Relaxed structures from a DFT study of interstitial H in a stack of monoclinic HfO2(001) between TaC(001) electrodes

They can include metastable forms and reference structures, such as a clean host or a free molecule. Learned potentials proposed many of the starting structures, and made any amorphous part.

A periodic cell (C65Hf60O120Ta65), relaxed in HSE06:
310
Lattice="11.465 0 0 0.1213 11.555 0 0.0955 0.932 28.1631" pbc="T T T"
Ta 11.359 0.485 0.047
C 10.889 2.721 0.032
C 3.839 3.559 0.01
C 8.32 4.511 0.006
C 1.22 5.372 0.015
C 10.087 7.161 0.003
Ta 5.161 8.584 0.046
Ta 9.777 9.385 0.029
Ta 2.613 10.273 0.005
C 9.157 0.067 0.075
Ta 4.237 1.348 0.087
Ta 8.79 2.344 0.104
Ta 1.597 3.155 0.1
Ta 6.098 3.947 0.099
Ta 3.378 5.72 0.06
Ta 7.954 6.657 0.071
Ta 0.867 7.587 0.079
C 4.86 10.709 0.097
Ta 7.116 11.224 0.1
Ta 10.512 4.988 0.217
Ta 5.619 6.246 2.15
C 11.351 0.494 2.234
Ta 2.076 0.932 2.23
C 4.298 1.367 2.227
Ta 6.545 1.83 2.201
C 1.66 3.15 2.243
Ta 3.886 3.598 2.247
C 6.076 4.04 2.25
C 3.461 5.816 2.222
C 7.869 6.721 2.215
C 0.844 7.601 2.233
Ta 3.039 8.034 2.222
C 5.264 8.494 2.209
Ta 7.503 8.929 2.18
C 9.686 9.386 2.219
Ta 0.413 9.852 2.235
C 2.636 10.263 2.211
C 7.063 11.152 2.244
C 8.724 2.274 2.26
Ta 10.899 2.663 2.255
Ta 8.241 4.522 2.28
C 10.505 4.946 2.256
Ta 1.312 5.372 2.272
Ta 10.107 7.216 2.257
Ta 4.838 10.707 2.269
Ta 9.294 11.568 2.26
C 2.092 0.934 4.441
Ta 4.317 1.366 4.437
C 6.507 1.823 4.445
Ta 1.634 3.157 4.446
C 3.872 3.595 4.445
Ta 6.098 4.05 4.436
C 8.299 4.496 4.448
Ta 3.478 5.834 4.429
C 5.666 6.266 4.429
Ta 7.857 6.718 4.443
C 3.047 8.036 4.418
C 7.476 8.933 4.441
C 0.43 9.83 4.435
C 4.84 10.708 4.441
Ta 11.362 0.509 4.456
Ta 8.713 2.28 4.461
C 10.93 2.713 4.492
Ta 10.505 4.937 4.458
C 1.249 5.373 4.465
C 10.091 7.162 4.47
Ta 0.851 7.591 4.469
Ta 5.256 8.489 4.455
Ta 9.693 9.373 4.461
Ta 2.622 10.246 4.457
Ta 7.053 11.152 4.45
C 9.268 11.611 4.452
C 4.298 1.375 6.645
Ta 3.837 3.61 6.639
C 6.077 4.045 6.639
Ta 8.309 4.507 6.617
C 7.877 6.71 6.641
Ta 3.065 7.994 6.612
Ta 0.375 9.825 6.629
C 2.636 10.256 6.649
Ta 4.897 10.705 6.614
C 7.062 11.166 6.636
Ta 9.251 11.586 6.649
C 11.36 0.493 6.685
Ta 2.121 0.989 6.651
Ta 6.478 1.836 6.688
C 8.718 2.275 6.658
C 1.667 3.157 6.69
C 10.505 4.945 6.688
Ta 1.256 5.341 6.668
C 3.459 5.815 6.67
Ta 5.685 6.259 6.708
Ta 10.043 7.176 6.706
C 0.825 7.592 6.666
C 5.269 8.488 6.658
Ta 7.504 8.944 6.717
C 9.678 9.389 6.651
Ta 10.943 2.72 6.774
Ta 2.616 10.175 8.695
Ta 11.419 0.496 8.827
Ta 4.244 1.284 8.806
Ta 8.714 2.292 8.793
C 3.854 3.592 8.834
Ta 6.045 3.98 8.793
C 8.28 4.487 8.817
Ta 10.509 4.921 8.848
Ta 7.855 6.566 8.801
Ta 0.872 7.597 8.807
C 3.035 8.018 8.838
Ta 5.205 8.561 8.789
Ta 9.763 9.504 8.805
Ta 7.074 11.261 8.782
C 2.144 0.934 8.9
C 6.476 1.837 8.905
Ta 1.691 3.2 8.888
Ta 3.433 5.852 8.861
C 7.501 9.011 8.947
C 0.456 9.829 8.854
C 4.827 10.689 8.885
C 9.296 11.631 8.889
C 1.247 5.377 8.95
C 5.659 6.237 8.953
C 10.013 7.146 8.985
C 10.9 2.709 9.144
O 4.393 1.444 10.919
O 8.389 2.429 10.946
O 7.808 6.509 10.898
O 0.296 7.69 10.893
O 5.694 8.399 10.936
O 3.714 5.665 11.031
O 9.678 9.653 10.996
O 7.073 11.369 11.024
O 0.926 11.687 10.979
Hf 6.396 1.866 11.1
O 1.756 2.965 11.107
O 6.042 3.996 11.088
Hf 5.784 6.021 11.113
Hf 7.547 9.441 11.137
O 10.3 5.045 11.245
Hf 9.794 7 11.299
O 2.969 8.732 11.291
Hf 10.162 3.006 11.396
Hf 2.542 1.062 11.628
Hf 10.958 10.852 11.999
Hf 2.698 4.382 12.23
Hf 1.559 7.94 12.315
O 10.273 1.182 12.396
Hf 4.519 9.11 12.416
O 8.441 8.234 12.551
O 3.614 10.926 12.62
O 1.722 6.026 12.803
O 3.264 2.511 13.184
O 5.435 7.228 13.208
O 0.796 9.651 13.172
O 6.406 9.811 13.304
O 1.51 0.661 13.502
O 6.018 1.562 13.527
O 9.232 3.161 13.465
O 11.063 7.324 13.507
O 4.208 4.837 13.642
O 1.08 3.89 13.783
O 8.126 6.071 13.922
O 3.229 8.485 13.907
O 10.162 10.789 13.924
Hf 7.327 7.866 14.17
Hf 9.551 1.266 14.337
Hf 4.931 3.096 14.411
Hf 2.481 10.567 14.364
Hf 0.446 5.735 14.486
Hf 6.271 11.353 14.693
Hf 1.701 2.253 14.763
Hf 4.147 6.652 14.821
Hf 10.847 9.043 14.817
Hf 8.509 4.435 14.862
O 11.192 1.809 15.22
O 6.559 3.991 15.212
O 8.896 8.628 15.241
O 4.312 11.076 15.168
O 2.105 6.342 15.329
O 8.159 11.785 15.468
O 10.466 4.778 15.689
O 3.576 2.482 15.782
O 5.985 7.035 15.79
O 1.295 9.424 15.763
O 6.616 9.63 16.041
O 8.915 2.572 16.064
O 11.294 7.219 16.133
O 2.096 11.881 16.057
O 4.35 5.001 16.235
O 5.798 1.055 16.416
O 3.689 7.878 16.543
O 1.312 3.323 16.58
O 10.494 10.143 16.592
O 8.222 5.457 16.716
Hf 3.844 0.573 17.009
Hf 10.773 2.914 17.015
Hf 1.708 7.539 17.047
Hf 8.494 9.777 16.963
Hf 6.211 5.212 17.096
Hf 7.544 1.604 17.324
Hf 9.944 6.24 17.45
Hf 5.397 8.533 17.397
Hf 0.787 10.827 17.41
Hf 3.041 3.954 17.474
O 11.223 1.084 17.775
O 8.972 8.004 17.825
O 4.469 10.345 17.812
O 6.677 3.39 17.863
O 2.168 5.776 17.926
O 8.562 11.488 18.233
O 3.885 2.217 18.363
O 10.835 4.549 18.373
O 6.266 6.84 18.438
O 1.714 9.158 18.401
O 9.291 2.484 18.646
O 2.487 11.694 18.623
O 7.065 9.399 18.66
O 4.771 4.751 18.828
O 0.162 7.104 18.757
O 6.485 1.245 19.16
O 4.302 8.198 19.218
O 11.243 10.531 19.247
O 1.964 3.62 19.257
O 8.915 5.93 19.334
Hf 10.134 0.759 19.576
Hf 3.371 10.006 19.624
Hf 5.644 3.051 19.689
Hf 1.081 5.435 19.694
Hf 7.942 7.722 19.68
Hf 2.39 1.766 19.991
Hf 9.364 4.095 20.033
Hf 7.1 11.028 20.02
Hf 4.816 6.451 20.125
Hf 0.185 8.736 20.117
O 0.383 1.477 20.393
O 9.651 8.516 20.405
O 5.107 10.703 20.44
O 7.38 3.675 20.548
O 2.83 6.049 20.554
O 4.266 2.08 20.938
O 8.969 11.288 20.882
O 11.234 4.379 20.991
O 6.699 6.673 21.082
O 2.09 9.019 21.06
O 9.596 2.2 21.246
O 2.806 11.478 21.2
O 7.359 9.177 21.285
O 0.582 6.821 21.394
O 5.175 4.473 21.544
O 2.014 2.794 21.834
O 4.416 7.597 21.838
O 6.734 12.183 21.864
O 9.038 4.951 21.966
O 11.261 9.74 21.974
Hf 4.721 11.799 22.199
Hf 11.471 2.474 22.259
Hf 2.472 7.175 22.329
Hf 9.21 9.493 22.275
Hf 7.088 4.755 22.375
Hf 8.309 1.441 22.627
Hf 3.673 3.473 22.622
Hf 10.798 5.715 22.724
Hf 1.553 10.533 22.682
O 9.664 7.477 22.818
Hf 6.15 8.157 22.78
O 0.613 12.291 23.115
O 3.14 5.419 23.162
O 5.299 10.086 23.198
O 4.535 1.86 23.518
O 7.256 3.043 23.48
O 9.163 11.296 23.461
O 0.211 4.032 23.575
O 6.945 6.35 23.712
O 2.423 8.838 23.731
O 3.244 11.409 23.703
O 9.94 2.141 23.861
O 7.853 8.997 23.891
O 1.055 6.656 24.065
O 4.969 7.921 24.431
O 2.782 3.322 24.527
O 9.818 5.393 24.611
O 0.571 10.326 24.588
Hf 8.802 7.129 24.652
Hf 4.057 9.768 24.817
Hf 10.695 11.808 24.823
Hf 2.273 5.23 25.047
Hf 3.264 1.455 25.177
Hf 0.688 8.43 25.164
O 10.311 8.144 25.316
Hf 10.622 3.547 25.428
Hf 6.774 2.726 25.95
Hf 5.673 6.695 25.911
Hf 7.61 10.153 25.909
O 11.359 1.657 26.005
O 6.195 4.774 26.018
O 3.6 6.348 26.013
O 7.233 12.163 25.963
O 4.762 2.153 26.139
O 8.758 3.169 26.136
O 0.923 4.35 26.138
O 7.561 7.747 26.12
O 5.577 9.786 26.098
O 9.613 10.642 26.069
O 3.116 11.188 26.09
C 2.202 1.875 28.037
C 6.636 2.74 28.145
C 5.725 7.141 28.087
C 3.164 8.972 28.083
C 7.587 9.91 28.1
C 0.539 10.767 28.103

A periodic cell (C65HHf60O120Ta65), relaxed in HSE06:
311
Lattice="11.465 0 0 0.1213 11.555 0 0.0955 0.932 28.1631" pbc="T T T"
Ta 11.364 0.483 0.043
C 10.893 2.724 0.042
C 3.846 3.559 0.012
C 8.325 4.51 0.011
C 1.225 5.372 0.019
C 10.093 7.16 0.006
Ta 5.171 8.59 0.042
Ta 9.777 9.386 0.023
Ta 2.62 10.271 -0.003
C 9.16 0.069 0.077
Ta 4.241 1.348 0.085
Ta 8.797 2.344 0.102
Ta 1.601 3.158 0.098
Ta 6.101 3.94 0.095
Ta 3.384 5.724 0.055
Ta 7.958 6.66 0.068
Ta 0.869 7.588 0.089
C 4.865 10.708 0.1
Ta 7.122 11.229 0.099
Ta 10.518 4.988 0.22
C 11.355 0.493 2.236
Ta 2.078 0.93 2.235
C 4.303 1.367 2.227
Ta 6.547 1.837 2.204
C 1.665 3.148 2.244
Ta 3.891 3.593 2.247
C 6.08 4.04 2.25
C 3.465 5.814 2.219
Ta 5.628 6.239 2.153
C 7.872 6.719 2.216
C 0.849 7.599 2.235
Ta 3.05 8.037 2.223
C 5.269 8.493 2.208
Ta 7.5 8.921 2.184
C 9.688 9.385 2.218
Ta 0.419 9.857 2.239
C 2.64 10.262 2.211
C 7.067 11.153 2.242
C 8.729 2.274 2.262
Ta 10.908 2.655 2.262
Ta 8.245 4.527 2.284
C 10.509 4.944 2.26
Ta 1.315 5.368 2.274
Ta 10.104 7.219 2.261
Ta 4.838 10.712 2.272
Ta 9.302 11.562 2.26
C 2.095 0.932 4.444
Ta 4.323 1.362 4.439
C 6.511 1.821 4.447
Ta 1.641 3.161 4.449
C 3.875 3.593 4.447
Ta 6.101 4.043 4.439
Ta 3.481 5.835 4.431
C 5.669 6.264 4.431
Ta 7.862 6.714 4.443
C 3.05 8.034 4.421
C 7.479 8.932 4.441
C 0.433 9.827 4.438
C 4.843 10.706 4.442
Ta 11.364 0.508 4.459
Ta 8.714 2.277 4.468
C 10.933 2.712 4.494
C 8.302 4.493 4.453
Ta 10.508 4.935 4.466
C 1.252 5.371 4.467
C 10.094 7.16 4.471
Ta 0.851 7.585 4.468
Ta 5.262 8.49 4.458
Ta 9.693 9.37 4.464
Ta 2.629 10.238 4.459
Ta 7.056 11.156 4.453
C 9.271 11.609 4.457
Ta 2.116 0.988 6.649
C 4.3 1.371 6.65
Ta 3.843 3.613 6.644
C 6.079 4.042 6.647
Ta 8.306 4.5 6.623
Ta 3.069 7.987 6.614
Ta 0.378 9.827 6.631
Ta 4.897 10.696 6.616
C 7.065 11.162 6.641
C 11.363 0.489 6.688
Ta 6.486 1.83 6.691
C 8.72 2.271 6.666
C 1.671 3.154 6.694
C 10.508 4.942 6.695
Ta 1.265 5.337 6.67
C 3.463 5.811 6.674
Ta 5.682 6.259 6.708
C 7.879 6.707 6.65
Ta 10.047 7.172 6.701
C 0.828 7.59 6.667
C 5.272 8.485 6.659
Ta 7.503 8.943 6.714
C 9.681 9.386 6.654
C 2.638 10.251 6.653
Ta 9.258 11.585 6.657
Ta 10.943 2.714 6.773
Ta 2.622 10.166 8.701
Ta 11.426 0.493 8.837
Ta 4.24 1.28 8.812
Ta 8.723 2.285 8.801
C 3.86 3.587 8.835
Ta 6.044 3.972 8.805
C 8.284 4.487 8.824
Ta 7.87 6.57 8.817
Ta 0.865 7.591 8.812
C 3.037 8.011 8.835
Ta 5.216 8.554 8.793
Ta 9.755 9.486 8.808
Ta 7.07 11.259 8.79
C 2.146 0.93 8.89
C 6.477 1.834 8.916
Ta 1.687 3.197 8.898
Ta 10.513 4.926 8.85
Ta 3.43 5.847 8.87
C 7.497 9.004 8.947
C 0.455 9.822 8.855
C 4.827 10.685 8.886
C 9.297 11.624 8.903
C 1.249 5.372 8.953
C 5.664 6.231 8.962
C 10.019 7.14 8.979
C 10.901 2.708 9.152
O 4.391 1.435 10.916
O 8.376 2.418 10.942
O 7.809 6.535 10.896
O 0.291 7.676 10.881
O 5.674 8.396 10.934
O 3.713 5.655 11.029
O 9.661 9.587 10.981
O 7.079 11.362 11.03
O 0.929 11.7 10.967
Hf 6.383 1.855 11.138
O 1.777 2.97 11.093
O 6.045 3.997 11.092
Hf 5.773 6.019 11.139
Hf 7.524 9.424 11.163
O 10.285 5.054 11.282
O 2.938 8.751 11.281
Hf 10.129 3.015 11.437
Hf 9.798 7.017 11.374
Hf 2.539 1.059 11.658
Hf 10.931 10.849 11.951
Hf 2.683 4.382 12.259
Hf 1.539 7.952 12.322
O 10.3 1.192 12.39
Hf 4.491 9.106 12.42
O 8.413 8.232 12.576
O 3.607 10.93 12.625
O 1.723 6.043 12.815
O 3.247 2.503 13.186
O 5.394 7.224 13.207
O 0.748 9.665 13.152
O 6.38 9.802 13.284
O 11.009 7.313 13.442
O 1.5 0.655 13.505
O 5.995 1.566 13.488
O 9.196 3.135 13.455
O 4.192 4.827 13.651
O 1.076 3.893 13.785
O 10.049 10.759 13.808
O 8.084 6.055 13.912
O 3.19 8.489 13.897
Hf 7.28 7.851 14.195
Hf 9.534 1.235 14.334
Hf 4.912 3.089 14.429
Hf 2.456 10.562 14.387
Hf 0.414 5.747 14.487
Hf 6.239 11.351 14.687
Hf 1.674 2.242 14.776
Hf 10.787 9.073 14.787
Hf 8.492 4.423 14.864
Hf 4.089 6.66 14.858
O 11.172 1.794 15.207
O 6.545 3.974 15.214
O 8.867 8.603 15.235
O 4.291 11.054 15.174
O 2.056 6.366 15.349
O 8.111 11.793 15.441
O 10.447 4.748 15.669
O 1.249 9.387 15.726
O 3.543 2.473 15.782
O 5.955 7.03 15.789
O 6.603 9.623 16.018
O 8.898 2.553 16.055
O 11.219 7.182 16.073
O 2.068 11.832 16.066
O 4.334 4.994 16.229
O 5.768 1.077 16.385
O 10.391 10.353 16.402
O 1.29 3.304 16.587
O 3.657 7.89 16.56
O 8.206 5.453 16.703
Hf 8.48 9.786 16.936
Hf 3.804 0.568 17.02
Hf 10.756 2.877 17.02
Hf 6.195 5.213 17.098
Hf 1.586 7.613 17.083
Hf 7.519 1.599 17.313
Hf 9.932 6.218 17.441
Hf 5.368 8.54 17.405
Hf 0.711 10.7 17.442
Hf 3.011 3.971 17.472
H 11.452 8.912 17.722
O 11.195 1.055 17.774
O 8.98 8.009 17.802
O 4.519 10.377 17.833
O 6.676 3.393 17.86
O 2.151 5.784 17.919
O 8.551 11.488 18.229
O 3.892 2.231 18.36
O 10.811 4.518 18.367
O 6.282 6.836 18.428
O 1.953 9.147 18.469
O 9.267 2.484 18.648
O 2.505 11.707 18.633
O 7.079 9.404 18.652
O 4.779 4.762 18.828
O 0.163 7.009 18.786
O 6.479 1.247 19.152
O 1.975 3.613 19.259
O 8.906 5.929 19.326
O 4.397 8.227 19.264
O 11.326 10.602 19.338
Hf 10.147 0.784 19.578
Hf 3.404 10.024 19.649
Hf 5.645 3.053 19.68
Hf 1.116 5.419 19.706
Hf 7.954 7.732 19.658
Hf 2.405 1.76 19.982
Hf 9.368 4.097 20.024
Hf 0.205 8.735 20.023
Hf 7.122 11.032 20.004
Hf 4.842 6.459 20.128
O 0.392 1.526 20.388
O 9.674 8.532 20.368
O 5.155 10.721 20.472
O 7.382 3.671 20.559
O 2.857 6.061 20.558
O 4.278 2.087 20.944
O 8.985 11.293 20.882
O 11.235 4.381 20.995
O 6.721 6.676 21.09
O 2.102 9.018 21.081
O 2.824 11.487 21.212
O 9.605 2.21 21.25
O 7.384 9.175 21.281
O 0.601 6.813 21.401
O 5.186 4.482 21.554
O 2.029 2.805 21.842
O 4.436 7.598 21.856
O 6.757 12.21 21.871
O 9.044 4.958 21.969
O 11.279 9.723 21.963
Hf 9.244 9.502 22.248
Hf 4.748 11.813 22.199
Hf 11.49 2.486 22.252
Hf 2.48 7.191 22.319
Hf 7.097 4.762 22.372
Hf 8.322 1.451 22.627
Hf 3.686 3.484 22.621
Hf 10.81 5.723 22.707
Hf 1.558 10.525 22.664
O 9.668 7.481 22.807
Hf 6.172 8.164 22.769
O 0.616 12.29 23.106
O 3.144 5.422 23.166
O 5.329 10.099 23.21
O 4.559 1.877 23.528
O 7.267 3.053 23.516
O 9.176 11.306 23.462
O 0.227 4.048 23.578
O 6.952 6.357 23.724
O 2.44 8.846 23.746
O 3.264 11.417 23.703
O 9.959 2.154 23.867
O 7.874 9.011 23.899
O 1.064 6.669 24.074
O 4.987 7.932 24.435
O 2.788 3.322 24.534
O 9.826 5.399 24.617
Hf 8.817 7.138 24.641
O 0.579 10.328 24.585
Hf 4.075 9.776 24.804
Hf 10.71 11.815 24.81
Hf 2.274 5.233 25.039
Hf 3.284 1.459 25.16
Hf 0.704 8.437 25.168
O 10.328 8.147 25.318
Hf 10.628 3.556 25.411
Hf 6.784 2.732 25.914
Hf 5.686 6.698 25.896
Hf 7.623 10.158 25.88
O 11.355 1.658 26.019
O 6.199 4.771 26.019
O 3.61 6.346 26.015
O 7.24 12.165 25.954
O 4.774 2.155 26.149
O 8.764 3.173 26.143
O 0.93 4.346 26.145
O 7.575 7.742 26.124
O 5.59 9.787 26.108
O 9.62 10.648 26.075
O 3.127 11.195 26.093
C 2.207 1.876 28.045
C 6.645 2.738 28.14
C 5.73 7.14 28.088
C 3.169 8.973 28.085
C 7.595 9.914 28.097
C 0.543 10.767 28.105
